Relaxed structures from a DFT study of these cases:
- TiI4 adsorbed on bare Ru(0001)
- the reaction TiI4 → TiI3* + I* on bare Ru(0001)

They can include metastable forms and reference structures, such as a clean host or a free molecule. Learned potentials proposed many of the starting structures, and made any amorphous part.

A slab (I4Ru64Ti), relaxed in r2SCAN+rVV10 with the first 32 atoms held:
69
Lattice="10.788 0 0 -5.394 9.3427 0 0 0 25" pbc="T T F"
Ru 0 1.557 6
Ru 2.697 1.557 6
Ru 5.394 1.557 6
Ru 8.091 1.557 6
Ru -1.348 3.893 6
Ru 1.348 3.893 6
Ru 4.045 3.893 6
Ru 6.743 3.893 6
Ru -2.697 6.228 6
Ru 0 6.228 6
Ru 2.697 6.228 6
Ru 5.394 6.228 6
Ru -4.045 8.564 6
Ru -1.348 8.564 6
Ru 1.348 8.564 6
Ru 4.045 8.564 6
Ru 1.348 0.779 8.126
Ru 4.045 0.779 8.126
Ru 6.743 0.779 8.126
Ru 9.44 0.779 8.126
Ru 0 3.114 8.126
Ru 2.697 3.114 8.126
Ru 5.394 3.114 8.126
Ru 8.091 3.114 8.126
Ru -1.348 5.45 8.126
Ru 1.348 5.45 8.126
Ru 4.045 5.45 8.126
Ru 6.743 5.45 8.126
Ru -2.697 7.786 8.126
Ru 0 7.786 8.126
Ru 2.697 7.786 8.126
Ru 5.394 7.786 8.126
Ru 8.082 1.561 10.229
Ru 1.354 3.893 10.238
Ru -0.003 6.232 10.244
Ru -4.047 8.559 10.238
Ru -0.009 1.558 10.276
Ru 2.693 1.573 10.251
Ru 5.397 1.561 10.265
Ru -1.353 3.888 10.256
Ru 4.058 3.885 10.257
Ru 6.729 3.904 10.257
Ru -2.698 6.223 10.254
Ru 2.687 6.23 10.261
Ru 5.4 6.223 10.252
Ru -1.353 8.564 10.257
Ru 1.339 8.569 10.251
Ru 4.052 8.576 10.256
Ru 1.402 0.731 12.331
Ru 4.062 0.789 12.315
Ru 6.736 0.768 12.32
Ru 2.719 3.134 12.324
Ru 5.384 3.123 12.29
Ru 8.062 3.147 12.328
Ru 4.076 5.442 12.296
Ru 6.768 5.435 12.292
Ru -1.365 5.465 12.285
Ru 1.31 5.455 12.315
Ru -2.683 7.754 12.319
Ru -0.003 7.773 12.286
Ru 2.683 7.779 12.305
Ru 5.394 7.767 12.312
Ru 9.37 0.752 12.363
Ru -0.006 3.195 12.361
Ti 0.061 1.513 14.132
I 4.092 6.979 14.56
I -2.713 9.312 14.649
I 8.018 1.633 14.692
I 1.443 3.967 14.701

A slab (I4Ru64Ti), relaxed in r2SCAN+rVV10 with the first 32 atoms held:
69
Lattice="10.788 0 0 -5.394 9.3427 0 0 0 25" pbc="T T F"
Ru 0 1.557 6
Ru 2.697 1.557 6
Ru 5.394 1.557 6
Ru 8.091 1.557 6
Ru -1.348 3.893 6
Ru 1.348 3.893 6
Ru 4.045 3.893 6
Ru 6.743 3.893 6
Ru -2.697 6.228 6
Ru 0 6.228 6
Ru 2.697 6.228 6
Ru 5.394 6.228 6
Ru -4.045 8.564 6
Ru -1.348 8.564 6
Ru 1.348 8.564 6
Ru 4.045 8.564 6
Ru 1.348 0.779 8.126
Ru 4.045 0.779 8.126
Ru 6.743 0.779 8.126
Ru 9.44 0.779 8.126
Ru 0 3.114 8.126
Ru 2.697 3.114 8.126
Ru 5.394 3.114 8.126
Ru 8.091 3.114 8.126
Ru -1.348 5.45 8.126
Ru 1.348 5.45 8.126
Ru 4.045 5.45 8.126
Ru 6.743 5.45 8.126
Ru -2.697 7.786 8.126
Ru 0 7.786 8.126
Ru 2.697 7.786 8.126
Ru 5.394 7.786 8.126
Ru 5.382 1.565 10.249
Ru -1.366 3.901 10.216
Ru 0.004 6.233 10.249
Ru 2.695 6.219 10.248
Ru -4.05 8.549 10.217
Ru -1.345 8.569 10.249
Ru 0.003 1.562 10.271
Ru 2.69 1.565 10.26
Ru 8.098 1.565 10.268
Ru 1.347 3.888 10.259
Ru 4.049 3.897 10.26
Ru 6.727 3.888 10.258
Ru -2.693 6.233 10.254
Ru 5.382 6.223 10.259
Ru 1.348 8.567 10.254
Ru 4.054 8.57 10.27
Ru 4.072 0.773 12.285
Ru 6.718 0.784 12.316
Ru 5.395 3.128 12.293
Ru 8.063 3.141 12.32
Ru 4.055 5.449 12.292
Ru 6.706 5.432 12.278
Ru -1.331 5.466 12.315
Ru 1.353 5.482 12.286
Ru -2.679 7.798 12.315
Ru -0.012 7.783 12.286
Ru 2.686 7.768 12.316
Ru 5.401 7.753 12.32
Ru 1.413 0.738 12.35
Ru 9.417 0.771 12.355
Ru 2.711 3.127 12.378
Ru -0.008 3.197 12.351
Ti 0.481 1.851 14.211
I 2.685 9.337 14.566
I -1.491 4.011 14.664
I -4.019 8.406 14.66
I 2.749 3.165 15.138

A slab (I4Ru64Ti), relaxed in r2SCAN+rVV10 with the first 32 atoms held:
69
Lattice="10.788 0 0 -5.394 9.3427 0 0 0 25" pbc="T T F"
Ru 0 1.557 6
Ru 2.697 1.557 6
Ru 5.394 1.557 6
Ru 8.091 1.557 6
Ru -1.348 3.893 6
Ru 1.348 3.893 6
Ru 4.045 3.893 6
Ru 6.743 3.893 6
Ru -2.697 6.228 6
Ru 0 6.228 6
Ru 2.697 6.228 6
Ru 5.394 6.228 6
Ru -4.045 8.564 6
Ru -1.348 8.564 6
Ru 1.348 8.564 6
Ru 4.045 8.564 6
Ru 1.348 0.779 8.126
Ru 4.045 0.779 8.126
Ru 6.743 0.779 8.126
Ru 9.44 0.779 8.126
Ru 0 3.114 8.126
Ru 2.697 3.114 8.126
Ru 5.394 3.114 8.126
Ru 8.091 3.114 8.126
Ru -1.348 5.45 8.126
Ru 1.348 5.45 8.126
Ru 4.045 5.45 8.126
Ru 6.743 5.45 8.126
Ru -2.697 7.786 8.126
Ru 0 7.786 8.126
Ru 2.697 7.786 8.126
Ru 5.394 7.786 8.126
Ru 2.704 1.564 10.225
Ru 5.386 1.564 10.24
Ru -1.359 3.885 10.243
Ru 0.002 6.23 10.247
Ru 2.694 6.219 10.241
Ru -1.349 8.567 10.236
Ru 1.345 8.565 10.24
Ru 0.005 1.556 10.292
Ru 8.095 1.569 10.257
Ru 1.34 3.891 10.263
Ru 4.053 3.907 10.255
Ru 6.734 3.895 10.254
Ru -2.698 6.234 10.256
Ru 5.39 6.231 10.26
Ru -4.064 8.572 10.257
Ru 4.054 8.561 10.255
Ru 4.054 0.759 12.305
Ru 6.716 0.783 12.291
Ru 5.41 3.145 12.283
Ru 8.062 3.14 12.325
Ru 2.712 3.166 12.317
Ru -1.336 5.48 12.317
Ru 1.362 5.467 12.283
Ru 4.051 5.454 12.291
Ru 6.709 5.476 12.29
Ru -2.707 7.771 12.288
Ru -0.022 7.775 12.278
Ru 2.677 7.756 12.309
Ru 5.428 7.761 12.321
Ru 1.409 0.731 12.398
Ru 9.401 0.728 12.396
Ru 0.007 3.178 12.383
Ti 0.034 1.413 14.281
I 2.519 9.278 14.539
I 2.972 1.71 14.58
I -1.424 3.954 14.627
I 0.091 0.606 16.852

A slab (I4Ru64Ti), relaxed in r2SCAN+rVV10 with the first 32 atoms held:
69
Lattice="10.788 0 0 -5.394 9.3427 0 0 0 25" pbc="T T F"
Ru 0 1.557 6
Ru 2.697 1.557 6
Ru 5.394 1.557 6
Ru 8.091 1.557 6
Ru -1.348 3.893 6
Ru 1.348 3.893 6
Ru 4.045 3.893 6
Ru 6.743 3.893 6
Ru -2.697 6.228 6
Ru 0 6.228 6
Ru 2.697 6.228 6
Ru 5.394 6.228 6
Ru -4.045 8.564 6
Ru -1.348 8.564 6
Ru 1.348 8.564 6
Ru 4.045 8.564 6
Ru 1.348 0.779 8.126
Ru 4.045 0.779 8.126
Ru 6.743 0.779 8.126
Ru 9.44 0.779 8.126
Ru 0 3.114 8.126
Ru 2.697 3.114 8.126
Ru 5.394 3.114 8.126
Ru 8.091 3.114 8.126
Ru -1.348 5.45 8.126
Ru 1.348 5.45 8.126
Ru 4.045 5.45 8.126
Ru 6.743 5.45 8.126
Ru -2.697 7.786 8.126
Ru 0 7.786 8.126
Ru 2.697 7.786 8.126
Ru 5.394 7.786 8.126
Ru 2.692 1.559 10.243
Ru 5.397 1.553 10.238
Ru -1.345 3.897 10.239
Ru 5.386 6.234 10.23
Ru -0.002 1.562 10.258
Ru 8.075 1.553 10.251
Ru 1.353 3.897 10.255
Ru 4.049 3.899 10.256
Ru 6.738 3.901 10.276
Ru -2.703 6.217 10.256
Ru 0.007 6.226 10.252
Ru 2.681 6.235 10.256
Ru -4.054 8.571 10.252
Ru -1.355 8.572 10.26
Ru 1.361 8.559 10.256
Ru 4.044 8.559 10.264
Ru 6.736 0.75 12.324
Ru 1.359 0.789 12.286
Ru 4.022 0.811 12.315
Ru 9.439 0.759 12.315
Ru 0.036 3.118 12.319
Ru 2.676 3.12 12.285
Ru 8.16 3.09 12.331
Ru 1.373 5.436 12.292
Ru -1.332 5.461 12.313
Ru 4.003 5.459 12.328
Ru -2.698 7.802 12.306
Ru 0.022 7.766 12.296
Ru 2.684 7.791 12.29
Ru 5.4 7.795 12.319
Ru 5.323 3.081 12.362
Ru 6.731 5.523 12.362
Ti 6.813 3.867 14.134
I -1.337 2.364 14.648
I -1.301 6.984 14.561
I 5.359 1.454 14.704
I 5.286 6.26 14.689

A slab (I4Ru64Ti), relaxed in r2SCAN+rVV10 with the first 32 atoms held:
69
Lattice="10.788 0 0 -5.394 9.3427 0 0 0 25" pbc="T T F"
Ru 0 1.557 6
Ru 2.697 1.557 6
Ru 5.394 1.557 6
Ru 8.091 1.557 6
Ru -1.348 3.893 6
Ru 1.348 3.893 6
Ru 4.045 3.893 6
Ru 6.743 3.893 6
Ru -2.697 6.228 6
Ru 0 6.228 6
Ru 2.697 6.228 6
Ru 5.394 6.228 6
Ru -4.045 8.564 6
Ru -1.348 8.564 6
Ru 1.348 8.564 6
Ru 4.045 8.564 6
Ru 1.348 0.779 8.126
Ru 4.045 0.779 8.126
Ru 6.743 0.779 8.126
Ru 9.44 0.779 8.126
Ru 0 3.114 8.126
Ru 2.697 3.114 8.126
Ru 5.394 3.114 8.126
Ru 8.091 3.114 8.126
Ru -1.348 5.45 8.126
Ru 1.348 5.45 8.126
Ru 4.045 5.45 8.126
Ru 6.743 5.45 8.126
Ru -2.697 7.786 8.126
Ru 0 7.786 8.126
Ru 2.697 7.786 8.126
Ru 5.394 7.786 8.126
Ru 2.685 1.547 10.247
Ru -0.007 1.561 10.243
Ru 5.404 1.554 10.242
Ru -0.01 6.228 10.234
Ru 2.695 6.232 10.245
Ru -4.045 8.58 10.247
Ru 1.336 8.578 10.248
Ru 8.086 1.564 10.257
Ru -1.36 3.887 10.252
Ru 1.351 3.903 10.269
Ru 4.046 3.896 10.252
Ru 6.745 3.891 10.263
Ru -2.692 6.228 10.253
Ru 5.392 6.226 10.254
Ru -1.346 8.559 10.277
Ru 4.032 8.563 10.262
Ru 1.316 0.796 12.324
Ru 4.056 0.841 12.343
Ru 6.767 0.775 12.302
Ru 9.411 0.775 12.316
Ru -0.011 3.105 12.294
Ru 2.704 3.136 12.299
Ru 5.412 3.116 12.313
Ru 8.066 3.119 12.288
Ru -1.354 5.423 12.314
Ru 6.735 5.433 12.315
Ru 1.364 5.477 12.323
Ru 4.021 5.465 12.284
Ru 2.691 7.793 12.287
Ru 5.362 7.764 12.302
Ru -2.763 7.764 12.359
Ru 0.076 7.777 12.389
Ti -1.383 8.577 14.129
I -0.081 1.6 14.565
I 6.715 6.993 14.646
I 4.079 2.27 14.671
I -0.016 6.051 14.685

A slab (I4Ru64Ti), relaxed in r2SCAN+rVV10 with the first 32 atoms held:
69
Lattice="10.788 0 0 -5.394 9.3427 0 0 0 25" pbc="T T F"
Ru 0 1.557 6
Ru 2.697 1.557 6
Ru 5.394 1.557 6
Ru 8.091 1.557 6
Ru -1.348 3.893 6
Ru 1.348 3.893 6
Ru 4.045 3.893 6
Ru 6.743 3.893 6
Ru -2.697 6.228 6
Ru 0 6.228 6
Ru 2.697 6.228 6
Ru 5.394 6.228 6
Ru -4.045 8.564 6
Ru -1.348 8.564 6
Ru 1.348 8.564 6
Ru 4.045 8.564 6
Ru 1.348 0.779 8.126
Ru 4.045 0.779 8.126
Ru 6.743 0.779 8.126
Ru 9.44 0.779 8.126
Ru 0 3.114 8.126
Ru 2.697 3.114 8.126
Ru 5.394 3.114 8.126
Ru 8.091 3.114 8.126
Ru -1.348 5.45 8.126
Ru 1.348 5.45 8.126
Ru 4.045 5.45 8.126
Ru 6.743 5.45 8.126
Ru -2.697 7.786 8.126
Ru 0 7.786 8.126
Ru 2.697 7.786 8.126
Ru 5.394 7.786 8.126
Ru 0.002 1.56 10.249
Ru 2.699 1.55 10.225
Ru -1.355 3.897 10.247
Ru 1.343 3.903 10.222
Ru 4.045 3.895 10.226
Ru -4.048 8.562 10.247
Ru 1.345 8.565 10.248
Ru 5.387 1.561 10.274
Ru 8.075 1.556 10.254
Ru 6.743 3.895 10.259
Ru -2.687 6.237 10.259
Ru -0.006 6.238 10.262
Ru 2.695 6.224 10.275
Ru 5.393 6.232 10.26
Ru -1.346 8.559 10.263
Ru 4.034 8.556 10.254
Ru 1.334 0.774 12.316
Ru 6.752 0.767 12.299
Ru 9.409 0.766 12.313
Ru -0.014 3.111 12.314
Ru 2.665 3.1 12.32
Ru 5.437 3.094 12.345
Ru 8.076 3.119 12.282
Ru -1.363 5.467 12.292
Ru 4.048 5.503 12.341
Ru 6.781 5.476 12.31
Ru -2.693 7.768 12.293
Ru -0.001 7.789 12.295
Ru 2.69 7.804 12.3
Ru 5.387 7.776 12.282
Ru 4.05 0.765 12.355
Ru 1.337 5.465 12.353
Ti 3.206 3.369 14.383
I -0.117 1.502 14.569
I 5.604 4.755 14.657
I 4.003 0.825 15.113
I 1.444 5.375 15.109

A slab (I4Ru64Ti), relaxed in r2SCAN+rVV10 with the first 32 atoms held:
69
Lattice="10.788 0 0 -5.394 9.3427 0 0 0 25" pbc="T T F"
Ru 0 1.557 6
Ru 2.697 1.557 6
Ru 5.394 1.557 6
Ru 8.091 1.557 6
Ru -1.348 3.893 6
Ru 1.348 3.893 6
Ru 4.045 3.893 6
Ru 6.743 3.893 6
Ru -2.697 6.228 6
Ru 0 6.228 6
Ru 2.697 6.228 6
Ru 5.394 6.228 6
Ru -4.045 8.564 6
Ru -1.348 8.564 6
Ru 1.348 8.564 6
Ru 4.045 8.564 6
Ru 1.348 0.779 8.126
Ru 4.045 0.779 8.126
Ru 6.743 0.779 8.126
Ru 9.44 0.779 8.126
Ru 0 3.114 8.126
Ru 2.697 3.114 8.126
Ru 5.394 3.114 8.126
Ru 8.091 3.114 8.126
Ru -1.348 5.45 8.126
Ru 1.348 5.45 8.126
Ru 4.045 5.45 8.126
Ru 6.743 5.45 8.126
Ru -2.697 7.786 8.126
Ru 0 7.786 8.126
Ru 2.697 7.786 8.126
Ru 5.394 7.786 8.126
Ru -0.006 1.566 10.232
Ru 8.082 1.556 10.249
Ru 4.052 3.895 10.232
Ru 0.004 6.225 10.248
Ru 2.692 6.228 10.24
Ru 5.392 6.238 10.248
Ru -1.355 8.558 10.232
Ru 1.345 8.569 10.239
Ru 4.046 8.564 10.24
Ru 2.694 1.558 10.3
Ru 5.382 1.559 10.264
Ru -1.356 3.899 10.255
Ru 1.351 3.887 10.264
Ru 6.747 3.896 10.256
Ru -2.701 6.223 10.256
Ru -4.044 8.575 10.265
Ru 6.759 0.788 12.286
Ru 9.406 0.752 12.312
Ru 5.433 3.108 12.33
Ru 8.063 3.129 12.286
Ru -0.018 3.157 12.331
Ru -1.352 5.424 12.286
Ru 1.33 5.467 12.286
Ru 4.034 5.493 12.313
Ru 6.764 5.466 12.286
Ru -2.73 7.755 12.33
Ru 0.034 7.773 12.312
Ru 2.693 7.789 12.275
Ru 5.384 7.767 12.286
Ru 1.282 0.749 12.388
Ru 4.1 0.744 12.389
Ru 2.697 3.184 12.388
Ti 2.691 1.555 14.303
I -0.246 1.634 14.585
I 4.217 4.065 14.584
I -1.293 8.325 14.584
I 2.693 1.558 17.033

A slab (I4Ru64Ti), relaxed in r2SCAN+rVV10 with the first 32 atoms held:
69
Lattice="10.788 0 0 -5.394 9.3427 0 0 0 25" pbc="T T F"
Ru 0 1.557 6
Ru 2.697 1.557 6
Ru 5.394 1.557 6
Ru 8.091 1.557 6
Ru -1.348 3.893 6
Ru 1.348 3.893 6
Ru 4.045 3.893 6
Ru 6.743 3.893 6
Ru -2.697 6.228 6
Ru 0 6.228 6
Ru 2.697 6.228 6
Ru 5.394 6.228 6
Ru -4.045 8.564 6
Ru -1.348 8.564 6
Ru 1.348 8.564 6
Ru 4.045 8.564 6
Ru 1.348 0.779 8.126
Ru 4.045 0.779 8.126
Ru 6.743 0.779 8.126
Ru 9.44 0.779 8.126
Ru 0 3.114 8.126
Ru 2.697 3.114 8.126
Ru 5.394 3.114 8.126
Ru 8.091 3.114 8.126
Ru -1.348 5.45 8.126
Ru 1.348 5.45 8.126
Ru 4.045 5.45 8.126
Ru 6.743 5.45 8.126
Ru -2.697 7.786 8.126
Ru 0 7.786 8.126
Ru 2.697 7.786 8.126
Ru 5.394 7.786 8.126
Ru -0.011 1.555 10.226
Ru 5.393 1.568 10.226
Ru 8.104 1.564 10.246
Ru -1.364 3.906 10.245
Ru 4.054 3.893 10.249
Ru 6.738 3.878 10.246
Ru -2.692 6.224 10.228
Ru -0.009 6.22 10.248
Ru 2.695 6.231 10.245
Ru 4.038 8.575 10.249
Ru 2.7 1.551 10.278
Ru 1.351 3.894 10.259
Ru 5.389 6.233 10.259
Ru -4.043 8.574 10.278
Ru -1.36 8.566 10.275
Ru 1.345 8.563 10.259
Ru 6.772 0.801 12.303
Ru 9.419 0.773 12.287
Ru -0.036 3.138 12.301
Ru 5.396 3.134 12.287
Ru 8.088 3.115 12.283
Ru 2.709 3.156 12.329
Ru -1.336 5.439 12.288
Ru 4.016 5.449 12.291
Ru 6.737 5.413 12.3
Ru 1.354 5.476 12.29
Ru 0.023 7.755 12.326
Ru 2.711 7.767 12.291
Ru 5.349 7.781 12.33
Ru 1.328 0.784 12.396
Ru 4.053 0.791 12.397
Ru -2.695 7.774 12.396
Ti 2.694 0.015 14.407
I 1.301 2.539 14.6
I 6.61 6.875 14.597
I 0.189 9.277 14.598
I 2.698 0.016 17.123

A slab (I4Ru64Ti), relaxed in r2SCAN+rVV10 with the first 32 atoms held:
69
Lattice="10.788 0 0 -5.394 9.3427 0 0 0 25" pbc="T T F"
Ru 0 1.557 6
Ru 2.697 1.557 6
Ru 5.394 1.557 6
Ru 8.091 1.557 6
Ru -1.348 3.893 6
Ru 1.348 3.893 6
Ru 4.045 3.893 6
Ru 6.743 3.893 6
Ru -2.697 6.228 6
Ru 0 6.228 6
Ru 2.697 6.228 6
Ru 5.394 6.228 6
Ru -4.045 8.564 6
Ru -1.348 8.564 6
Ru 1.348 8.564 6
Ru 4.045 8.564 6
Ru 1.348 0.779 8.126
Ru 4.045 0.779 8.126
Ru 6.743 0.779 8.126
Ru 9.44 0.779 8.126
Ru 0 3.114 8.126
Ru 2.697 3.114 8.126
Ru 5.394 3.114 8.126
Ru 8.091 3.114 8.126
Ru -1.348 5.45 8.126
Ru 1.348 5.45 8.126
Ru 4.045 5.45 8.126
Ru 6.743 5.45 8.126
Ru -2.697 7.786 8.126
Ru 0 7.786 8.126
Ru 2.697 7.786 8.126
Ru 5.394 7.786 8.126
Ru 2.696 1.58 10.24
Ru -1.352 3.898 10.246
Ru 1.361 3.88 10.245
Ru 4.049 8.563 10.235
Ru -0.011 1.555 10.278
Ru 5.396 1.561 10.256
Ru 8.102 1.562 10.257
Ru 4.036 3.905 10.25
Ru 6.736 3.909 10.257
Ru -2.703 6.227 10.264
Ru -0.009 6.237 10.256
Ru 2.697 6.236 10.263
Ru 5.4 6.215 10.251
Ru -4.058 8.562 10.253
Ru -1.35 8.565 10.252
Ru 1.342 8.56 10.251
Ru 4.044 0.783 12.301
Ru 6.727 0.774 12.303
Ru 5.374 3.143 12.305
Ru 8.063 3.135 12.316
Ru 0.001 3.18 12.341
Ru 2.723 3.151 12.303
Ru 4.044 5.428 12.282
Ru -1.367 5.469 12.315
Ru 1.364 5.456 12.312
Ru 6.734 5.475 12.296
Ru 5.383 7.745 12.323
Ru -2.695 7.77 12.315
Ru 0.001 7.787 12.291
Ru 2.681 7.795 12.316
Ru 9.379 0.75 12.379
Ru 1.409 0.771 12.357
Ti 0.034 1.572 14.127
I 6.688 2.365 14.554
I 2.741 0.056 14.655
I 0.043 4.591 14.679
I 4.047 8.409 14.695

A slab (I4Ru64Ti), relaxed in r2SCAN+rVV10 with the first 32 atoms held:
69
Lattice="10.788 0 0 -5.394 9.3427 0 0 0 25" pbc="T T F"
Ru 0 1.557 6
Ru 2.697 1.557 6
Ru 5.394 1.557 6
Ru 8.091 1.557 6
Ru -1.348 3.893 6
Ru 1.349 3.893 6
Ru 4.046 3.893 6
Ru 6.743 3.893 6
Ru -2.697 6.229 6
Ru 0 6.229 6
Ru 2.697 6.229 6
Ru 5.394 6.229 6
Ru -4.045 8.564 6
Ru -1.348 8.564 6
Ru 1.349 8.564 6
Ru 4.046 8.564 6
Ru 1.349 0.779 8.126
Ru 4.045 0.779 8.126
Ru 6.743 0.779 8.126
Ru 9.44 0.779 8.126
Ru 0 3.114 8.126
Ru 2.697 3.114 8.126
Ru 5.394 3.114 8.126
Ru 8.091 3.114 8.126
Ru -1.348 5.45 8.126
Ru 1.349 5.45 8.126
Ru 4.046 5.45 8.126
Ru 6.743 5.45 8.126
Ru -2.697 7.786 8.126
Ru 0 7.786 8.126
Ru 2.697 7.786 8.126
Ru 5.394 7.786 8.126
Ru -0.005 1.555 10.244
Ru 2.691 1.568 10.249
Ru 8.084 1.564 10.214
Ru -2.708 6.235 10.25
Ru 4.042 8.551 10.203
Ru 5.387 1.553 10.264
Ru -1.348 3.891 10.261
Ru 1.358 3.888 10.26
Ru 4.049 3.9 10.276
Ru 6.74 3.908 10.256
Ru -0.003 6.236 10.259
Ru 2.698 6.231 10.261
Ru 5.4 6.219 10.261
Ru -4.047 8.572 10.265
Ru -1.349 8.561 10.254
Ru 1.344 8.559 10.255
Ru 9.388 0.744 12.296
Ru 4.035 0.761 12.315
Ru 6.741 0.77 12.317
Ru 2.721 3.123 12.334
Ru 5.394 3.149 12.292
Ru 8.07 3.119 12.317
Ru 4.059 5.43 12.295
Ru -1.37 5.487 12.32
Ru 1.356 5.457 12.307
Ru 6.738 5.463 12.294
Ru -2.688 7.765 12.288
Ru -0.019 7.801 12.292
Ru 2.699 7.795 12.328
Ru 5.404 7.771 12.325
Ru 1.369 0.754 12.378
Ru -0.008 3.167 12.354
Ti -0.514 1.387 14.17
I 2.658 1.528 14.63
I -0.03 4.677 14.595
I 7.31 2.066 14.715
I 4.099 7.863 14.74
